Relaxed point defects in TaRu7 (P-6m2)

Each is one defect in a periodic cell, named by the atoms that it adds and removes. Nearby atoms may have rearranged, and its site needn't be the most stable one. Unless it was free, the lattice is the bulk crystal's, which may come from another functional.

Au in place of one Ta atom (AuRu42Ta5), relaxed in PBEsol:
48
Lattice="0 -9.4244 0 -8.1618 4.7122 0 -2.7206 -4.7122 -8.6234" pbc="T T T"
Ru -4.063 -11.765 -8.621
Ru -8.158 -9.448 -8.621
Ta -5.441 -9.424 -8.616
Ru -4.103 -7.06 -8.621
Ru -2.723 -10.988 -6.46
Ru -9.504 -8.628 -6.456
Ru -6.84 -8.622 -6.47
Ru -4.047 -8.614 -6.47
Ru -8.167 -6.327 -6.478
Ru -5.447 -6.289 -6.46
Ru -2.72 -6.304 -6.456
Ru -9.558 -3.9 -6.478
Ru -6.761 -3.909 -6.478
Ru -4.1 -3.917 -6.456
Ru -8.154 -1.573 -6.46
Ru -5.437 -1.613 -6.47
Ta -8.162 -4.712 -4.372
Ru -2.717 -9.452 -4.295
Ru -6.779 -7.052 -4.295
Ru -4.103 -7.052 -4.328
Ru -5.441 -4.729 -4.312
Ta -2.721 -4.712 -4.252
Ru -9.508 -2.348 -4.312
Ru -6.827 -2.345 -4.295
Ru -4.055 -2.345 -4.328
Ru -1.375 -2.348 -4.312
Ru -8.165 -0.028 -4.328
Ta -5.441 0 -4.312
Ru -4.042 -8.622 -2.153
Ru -1.378 -8.628 -2.167
Ru -5.436 -6.289 -2.163
Ru -6.783 -3.917 -2.167
Ru -8.16 -1.563 -2.163
Ru -5.446 -1.613 -2.153
Ru -2.728 -1.573 -2.163
Ru -6.836 0.81 -2.153
Ru -8.163 3.12 -2.167
Ru -2.715 -6.327 -2.145
Ru -4.122 -3.909 -2.145
Ru -1.325 -3.9 -2.145
Ru 0 -4.754 0
Ru -6.82 -2.341 -0.002
Ru -4.045 -2.335 0
Ta -5.441 0 -0.007
Ru -2.725 -0.023 -0.002
Au 0 0 0
Ru -6.779 2.364 -0.002
Ru -4.117 2.377 0

Au in place of one Ru atom (AuRu41Ta6), relaxed in PBEsol:
48
Lattice="0 -9.4244 0 -8.1618 4.7122 0 -2.7206 -4.7122 -8.6234" pbc="T T T"
Ru -9.55 -7.054 -8.62
Ru -4.104 -7.049 -8.62
Ru -6.831 -2.342 -8.615
Ru -2.723 -10.994 -6.468
Ru -9.52 -8.63 -6.467
Au -6.823 -8.627 -6.468
Ru -4.022 -8.629 -6.466
Ru -8.169 -6.289 -6.468
Ru -2.711 -6.324 -6.465
Ru -5.419 -6.232 -6.469
Ru -9.555 -3.905 -6.466
Ru -6.761 -3.914 -6.47
Ru -4.116 -3.909 -6.469
Ru -8.195 -1.615 -6.466
Ru -5.42 -1.627 -6.469
Ru -1.387 -11.764 -4.315
Ru -2.718 -9.451 -4.309
Ru -6.783 -7.037 -4.281
Ru -4.108 -7.049 -4.32
Ta -8.162 -4.71 -4.312
Ru -5.442 -4.732 -4.305
Ta -2.725 -4.713 -4.309
Ru -9.503 -2.348 -4.305
Ru -6.83 -2.345 -4.315
Ru -4.058 -2.343 -4.312
Ru -8.179 -0.034 -4.284
Ta -5.418 -0.013 -4.267
Ru -4.043 -8.62 -2.154
Ru -1.388 -8.623 -2.156
Ru -5.443 -6.282 -2.156
Ru -2.718 -6.325 -2.158
Ru -6.771 -3.911 -2.156
Ru -4.113 -3.907 -2.162
Ru -1.325 -3.913 -2.159
Ru -8.164 -1.568 -2.152
Ru -5.435 -1.608 -2.153
Ru -2.724 -1.57 -2.159
Ru -8.16 3.107 -2.156
Ru -6.835 0.803 -2.15
Ru -1.336 -7.057 -0.003
Ru -5.459 -4.744 -0.031
Ta -2.698 -4.726 -0.044
Ru 0.001 -4.739 0.001
Ru -4.06 -2.324 -0.027
Ta -5.443 0.004 -0.002
Ru -2.718 -0.02 -0.006
Ta -0.002 -0.001 0
Ru -6.785 2.366 -0.006
